Relaxed structures from a DFT study of CO2 adsorbed on Rh(211)

They can include metastable forms and reference structures, such as a clean host or a free molecule. Learned potentials proposed many of the starting structures, and made any amorphous part.

A slab (CO2Rh72), relaxed in rev-vdW-DF2 with the first 36 atoms held:
75
Lattice="10.4379 0 0 -2.0876 10.227 0 0 0 25" pbc="T T F"
Rh 9.394 0.852 6
Rh 7.307 2.557 6
Rh 5.219 4.261 6
Rh 3.131 5.966 6
Rh 1.044 7.67 6
Rh -1.044 9.375 6
Rh 3.479 0 6.778
Rh 1.392 1.704 6.778
Rh -0.696 3.409 6.778
Rh 7.654 5.114 6.778
Rh 5.567 6.818 6.778
Rh 3.479 8.523 6.778
Rh 5.915 0.852 7.556
Rh 3.827 2.557 7.556
Rh 1.74 4.261 7.556
Rh -0.348 5.966 7.556
Rh 8.002 7.67 7.556
Rh 5.915 9.375 7.556
Rh 0 0 8.334
Rh 8.35 1.704 8.334
Rh 6.263 3.409 8.334
Rh 4.175 5.114 8.334
Rh 2.088 6.818 8.334
Rh 0 8.523 8.334
Rh 2.436 0.852 9.112
Rh 0.348 2.557 9.112
Rh 8.698 4.261 9.112
Rh 6.611 5.966 9.112
Rh 4.523 7.67 9.112
Rh 2.436 9.375 9.112
Rh 6.959 0 9.89
Rh 4.871 1.704 9.89
Rh 2.783 3.409 9.89
Rh 0.696 5.114 9.89
Rh -1.392 6.818 9.89
Rh 6.959 8.523 9.89
Rh 5.209 4.249 10.648
Rh -1.05 9.366 10.646
Rh 9.38 0.84 10.653
Rh 7.3 2.546 10.651
Rh 3.114 5.951 10.661
Rh 1.034 7.653 10.659
Rh 1.375 1.683 11.395
Rh 9.723 3.384 11.395
Rh 7.637 5.089 11.396
Rh 5.544 6.796 11.389
Rh 3.449 8.485 11.407
Rh 1.385 10.195 11.414
Rh 5.903 0.838 12.187
Rh 3.825 2.559 12.171
Rh 1.735 4.267 12.185
Rh -0.349 5.962 12.182
Rh 8.006 7.665 12.17
Rh 5.909 9.374 12.171
Rh 8.347 1.709 13.028
Rh 6.257 3.408 13.027
Rh 4.181 5.119 13.03
Rh -0.024 8.536 13.005
Rh 8.348 10.223 13.026
Rh 2.07 6.832 13.213
Rh 2.417 0.855 13.69
Rh 0.34 2.544 13.695
Rh 8.687 4.242 13.695
Rh 6.603 5.95 13.689
Rh 4.567 7.662 13.691
Rh 2.447 9.396 13.757
Rh 4.846 1.701 14.414
Rh 2.762 3.356 14.409
Rh 8.983 6.776 14.408
Rh 6.941 8.487 14.407
Rh 4.877 10.213 14.415
Rh 0.636 5.012 14.474
C 1.84 7.249 15.184
O 2.107 8.413 15.605
O 1.384 6.311 15.917

A slab (CO2Rh72), relaxed in rev-vdW-DF2 with the first 36 atoms held:
75
Lattice="10.4379 0 0 -2.0876 10.227 0 0 0 25" pbc="T T F"
Rh 9.394 0.852 6
Rh 7.307 2.557 6
Rh 5.219 4.261 6
Rh 3.131 5.966 6
Rh 1.044 7.67 6
Rh -1.044 9.375 6
Rh 3.479 0 6.778
Rh 1.392 1.704 6.778
Rh -0.696 3.409 6.778
Rh 7.654 5.114 6.778
Rh 5.567 6.818 6.778
Rh 3.479 8.523 6.778
Rh 5.915 0.852 7.556
Rh 3.827 2.557 7.556
Rh 1.74 4.261 7.556
Rh -0.348 5.966 7.556
Rh 8.002 7.67 7.556
Rh 5.915 9.375 7.556
Rh 0 0 8.334
Rh 8.35 1.704 8.334
Rh 6.263 3.409 8.334
Rh 4.175 5.114 8.334
Rh 2.088 6.818 8.334
Rh 0 8.523 8.334
Rh 2.436 0.852 9.112
Rh 0.348 2.557 9.112
Rh 8.698 4.261 9.112
Rh 6.611 5.966 9.112
Rh 4.523 7.67 9.112
Rh 2.436 9.375 9.112
Rh 6.959 0 9.89
Rh 4.871 1.704 9.89
Rh 2.783 3.409 9.89
Rh 0.696 5.114 9.89
Rh -1.392 6.818 9.89
Rh 6.959 8.523 9.89
Rh 9.387 0.843 10.646
Rh 5.209 4.247 10.645
Rh 7.298 2.539 10.651
Rh 3.117 5.957 10.659
Rh 1.034 7.651 10.665
Rh -1.053 9.361 10.651
Rh 1.372 1.68 11.395
Rh 9.723 3.385 11.394
Rh 7.635 5.088 11.393
Rh 5.54 6.799 11.402
Rh 3.453 8.491 11.407
Rh 1.371 10.201 11.395
Rh 5.912 0.849 12.172
Rh 3.813 2.565 12.179
Rh 1.733 4.253 12.177
Rh -0.34 5.955 12.18
Rh 8.005 7.669 12.169
Rh 5.904 9.36 12.188
Rh 8.353 1.7 13.025
Rh 6.252 3.403 13.022
Rh 4.195 5.096 13.013
Rh 0.01 8.515 13.031
Rh -2.081 10.223 13.031
Rh 2.105 6.793 13.209
Rh 2.427 0.861 13.695
Rh 0.316 2.517 13.684
Rh 8.684 4.242 13.687
Rh 6.63 5.948 13.685
Rh 4.564 7.704 13.75
Rh 2.415 9.405 13.695
Rh 6.935 0.011 14.414
Rh 4.839 1.673 14.411
Rh 9.009 6.776 14.408
Rh 6.974 8.495 14.412
Rh 2.768 3.35 14.459
Rh 0.567 5.048 14.467
C 2.921 6.197 14.986
O 2.346 5.188 15.62
O 3.8 6.898 15.562

A slab (CO2Rh72), relaxed in rev-vdW-DF2 with the first 36 atoms held:
75
Lattice="10.4379 0 0 -2.0876 10.227 0 0 0 25" pbc="T T F"
Rh 9.394 0.852 6
Rh 7.307 2.557 6
Rh 5.219 4.261 6
Rh 3.131 5.966 6
Rh 1.044 7.67 6
Rh -1.044 9.375 6
Rh 3.479 0 6.778
Rh 1.392 1.704 6.778
Rh -0.696 3.409 6.778
Rh 7.654 5.114 6.778
Rh 5.567 6.818 6.778
Rh 3.479 8.523 6.778
Rh 5.915 0.852 7.556
Rh 3.827 2.557 7.556
Rh 1.74 4.261 7.556
Rh -0.348 5.966 7.556
Rh 8.002 7.67 7.556
Rh 5.915 9.375 7.556
Rh 0 0 8.334
Rh 8.35 1.704 8.334
Rh 6.263 3.409 8.334
Rh 4.175 5.114 8.334
Rh 2.088 6.818 8.334
Rh 0 8.523 8.334
Rh 2.436 0.852 9.112
Rh 0.348 2.557 9.112
Rh 8.698 4.261 9.112
Rh 6.611 5.966 9.112
Rh 4.523 7.67 9.112
Rh 2.436 9.375 9.112
Rh 6.959 0 9.89
Rh 4.871 1.704 9.89
Rh 2.783 3.409 9.89
Rh 0.696 5.114 9.89
Rh -1.392 6.818 9.89
Rh 6.959 8.523 9.89
Rh 7.3 2.549 10.643
Rh 9.382 0.839 10.651
Rh 5.208 4.247 10.651
Rh 3.119 5.95 10.653
Rh 1.033 7.657 10.668
Rh -1.057 9.36 10.652
Rh 1.37 1.678 11.394
Rh 9.723 3.385 11.395
Rh 7.634 5.09 11.395
Rh 5.545 6.792 11.394
Rh 3.454 8.495 11.403
Rh 1.37 10.196 11.403
Rh 5.904 0.84 12.185
Rh 3.824 2.556 12.17
Rh 1.727 4.269 12.176
Rh -0.36 5.951 12.174
Rh 8.013 7.659 12.176
Rh 5.915 9.372 12.17
Rh 8.352 1.702 13.027
Rh 6.26 3.411 13.027
Rh 4.158 5.118 13.022
Rh -2.08 10.211 13.021
Rh 2.074 6.821 13.136
Rh 0.004 8.51 13.134
Rh 2.414 0.875 13.691
Rh 0.333 2.548 13.69
Rh 8.661 4.215 13.682
Rh 6.606 5.949 13.69
Rh 4.551 7.654 13.691
Rh 2.478 9.426 13.741
Rh 4.846 1.719 14.412
Rh 2.747 3.37 14.407
Rh 6.929 8.479 14.407
Rh 4.891 10.205 14.412
Rh 0.676 5.004 14.467
Rh 8.943 6.776 14.467
C 1.064 7.69 14.843
O 0.331 6.797 15.54
O 1.753 8.542 15.501

A slab (CO2Rh72), relaxed in rev-vdW-DF2 with the first 36 atoms held:
75
Lattice="10.4379 0 0 -2.0876 10.227 0 0 0 25" pbc="T T F"
Rh 9.394 0.852 6
Rh 7.307 2.557 6
Rh 5.219 4.261 6
Rh 3.131 5.966 6
Rh 1.044 7.67 6
Rh -1.044 9.375 6
Rh 3.479 0 6.778
Rh 1.392 1.704 6.778
Rh -0.696 3.409 6.778
Rh 7.654 5.114 6.778
Rh 5.567 6.818 6.778
Rh 3.479 8.523 6.778
Rh 5.915 0.852 7.556
Rh 3.827 2.557 7.556
Rh 1.74 4.261 7.556
Rh -0.348 5.966 7.556
Rh 8.002 7.67 7.556
Rh 5.915 9.375 7.556
Rh 0 0 8.334
Rh 8.35 1.704 8.334
Rh 6.263 3.409 8.334
Rh 4.175 5.114 8.334
Rh 2.088 6.818 8.334
Rh 0 8.523 8.334
Rh 2.436 0.852 9.112
Rh 0.348 2.557 9.112
Rh 8.698 4.261 9.112
Rh 6.611 5.966 9.112
Rh 4.523 7.67 9.112
Rh 2.436 9.375 9.112
Rh 6.959 0 9.89
Rh 4.871 1.704 9.89
Rh 2.783 3.409 9.89
Rh 0.696 5.114 9.89
Rh -1.392 6.818 9.89
Rh 6.959 8.523 9.89
Rh 9.386 0.838 10.653
Rh 7.298 2.544 10.655
Rh 5.204 4.245 10.658
Rh 3.115 5.949 10.655
Rh 1.031 7.656 10.654
Rh -1.054 9.361 10.656
Rh 1.378 1.682 11.397
Rh 9.73 3.386 11.394
Rh 7.638 5.091 11.394
Rh 5.545 6.794 11.396
Rh 3.457 8.5 11.397
Rh 1.374 10.204 11.4
Rh 5.919 0.849 12.16
Rh 3.848 2.534 12.22
Rh 1.758 4.247 12.209
Rh -0.343 5.96 12.179
Rh 8.003 7.668 12.175
Rh 5.907 9.378 12.179
Rh 10.434 0 13.041
Rh 8.349 1.708 13.037
Rh 6.267 3.41 13.029
Rh 4.177 5.116 13.026
Rh 2.088 6.819 13.036
Rh -0.001 8.524 13.042
Rh 2.413 0.83 13.693
Rh 0.333 2.552 13.688
Rh 8.684 4.256 13.69
Rh 6.606 5.962 13.692
Rh 4.515 7.662 13.692
Rh 2.428 9.361 13.694
Rh 0.643 5.085 14.414
Rh 9.01 6.78 14.414
Rh 6.923 8.478 14.41
Rh 4.849 10.183 14.406
Rh 4.821 1.701 14.512
Rh 2.726 3.416 14.458
C 4.229 2.397 16.295
O 3.296 3.206 16.504
O 5.059 1.753 16.929
